Computed properties of GeBiTe3 (R-3)

This crystal was derived from GeSbTe3 (R-3; itself a constructed crystal) by replacing Sb by Bi.

Method
Structure relaxed by rev-vdW-DF2 in the program VASP. Also run on that structure: the hybrid HSE06+D3(BJ) (VASP) and v2-sregTM (VASP). Relaxed separately: the machine-learned potential MACE-MPA-0+D3(BJ).

Computing times, on virtual CPUs of a shared Intel Xeon server
Method | k-points | One run
rev-vdW-DF2 (VASP) | 4×4×4 | not given
v2-sregTM (VASP) | 4×4×4 | not given
r2SCAN+D3(BJ) (GPAW) | 4×4×4 | 9.5 min on 6 CPUs
B1WC (VASP) | 2×2×2 | not given
HSE06+D3(BJ) (VASP) | 2×2×2 | not given
MACE-MPA-0+D3(BJ) | n/a | under 1 s on 1 CPU
One run is the wall time to compute the 10-atom cell from scratch, at fixed geometry with those k-points, plus any analysis of its bands, orbitals and charges, which differs between methods.

Spin-orbit coupling is left out of the properties listed below, though the crystal holds Bi and Te. v2-sregTM is a simplified and regularised form of Tao and Mo's meta-GGA. v2-sregTM typically makes a semiconductor's gap 0.9 eV too narrow.

Properties
Property | Method and value
Band gap (eV) | rev-vdW-DF2 gives 0.14, HSE06+D3(BJ) gives 0.63, v2-sregTM gives 0.41
Formation energy (eV/atom) | rev-vdW-DF2 gives −0.144, MACE-MPA-0+D3(BJ) gives −0.160
Volume per atom (Å³) | rev-vdW-DF2 gives 33.60, MACE-MPA-0+D3(BJ) gives 32.18
Bulk modulus (GPa) | MACE-MPA-0+D3(BJ) gives 33
Harmonic-mean electron mass (m_e) | v2-sregTM gives 0.106
Harmonic-mean hole mass (m_e) | v2-sregTM gives 0.27

The rev-vdW-DF2 gap is so narrow that the bands may be crossed or inverted. r2SCAN+D3(BJ) in the program GPAW disagrees on the harmonic-mean hole mass, giving 0.50 m_e.

Stability
At 0 K, MACE-MPA-0+D3(BJ) finds no imaginary vibration in a supercell of 80 atoms.

Structure
The crystal is trigonal (R-3). Its primitive cell in extended XYZ format, in Å:
10
Lattice="3.7037 2.1383 7.0702 -3.7037 2.1383 7.0702 0 -4.2767 7.0702" pbc="T T T"
Ge 0 0 19.993
Ge 0 0 1.218
Bi 0 0 14.139
Bi 0 0 7.071
Te -1.205 2.137 9.103
Te 1.205 -2.137 12.108
Te 2.453 -0.025 9.103
Te -2.453 0.025 12.108
Te -1.248 -2.112 9.103
Te 1.248 2.112 12.108

Bi has 6 Te at 3.19 Å.